Relaxed structures: Li2CaAg2As2

Films of Li2CaAg2As2 with (10-11) faces were cut to different thicknesses. Each has the bulk's composition, and bare surfaces. Indices refer to the conventional cell of the ordered crystal (R-3m). The in-plane lattice was held at the bulk's, and all atoms relaxed.

The (10-11) surface of Li2CaAg2As2 (R-3m), 3.7 Å film, relaxed in r2SCAN:
7
Lattice="8.1023 -0.0064 0 -1.2168 4.2769 0 0 0 16.2447" pbc="T T F"
Ag 6.114 4.051 6.352
Li 1.893 2.85 7.58
As 1.336 0.38 7.939
Ca 6.887 1.959 8.122
As 4.336 3.545 8.306
Li 3.779 1.075 8.664
Ag 6.443 4.145 9.893

The (10-11) surface of Li2CaAg2As2 (R-3m), 3.7 Å film, relaxed in PBEsol:
7
Lattice="8.0177 0 0 -1.2007 4.2205 0 0 0 16.2447" pbc="T T F"
Ag 6.122 4.023 6.352
Li 1.859 2.81 7.53
As 1.318 0.375 8.002
Ca 6.817 1.939 8.122
As 4.298 3.504 8.243
Li 3.757 1.069 8.715
Ag 6.311 4.077 9.893

The (10-11) surface of Li2CaAg2As2 (R-3m), 7.5 Å film, relaxed in r2SCAN:
14
Lattice="8.1023 -0.0064 0 -1.2168 4.2769 0 0 0 19.9932" pbc="T T F"
Ag 6.469 4.152 6.673
Li 4.275 1.216 7.04
As 1.818 0.517 7.7
Li 2.222 2.944 8.011
As 4.611 3.623 8.333
Ca 7.393 2.103 8.713
Ag 4.18 1.189 9.683
Ag 1.494 0.425 10.31
Ca 5.167 3.782 11.28
As -0.154 2.268 11.66
Li 2.235 2.947 11.982
As 3.856 1.097 12.293
Li 1.399 0.398 12.953
Ag 6.09 1.733 13.32

The (10-11) surface of Li2CaAg2As2 (R-3m), 7.5 Å film, relaxed in PBEsol:
14
Lattice="8.0177 0 0 -1.2007 4.2205 0 0 0 19.9932" pbc="T T F"
Ag 6.356 4.089 6.701
Li 4.189 1.192 7.042
As 1.762 0.501 7.713
Li 2.156 2.894 8.2
As 4.536 3.571 8.374
Ca 7.275 2.07 8.719
Ag 4.146 1.179 9.686
Ag 1.471 0.418 10.307
Ca 5.158 3.749 11.274
As -0.12 2.247 11.62
Li 2.26 2.924 11.793
As 3.854 1.097 12.28
Li 1.427 0.406 12.951
Ag 6.077 1.729 13.292
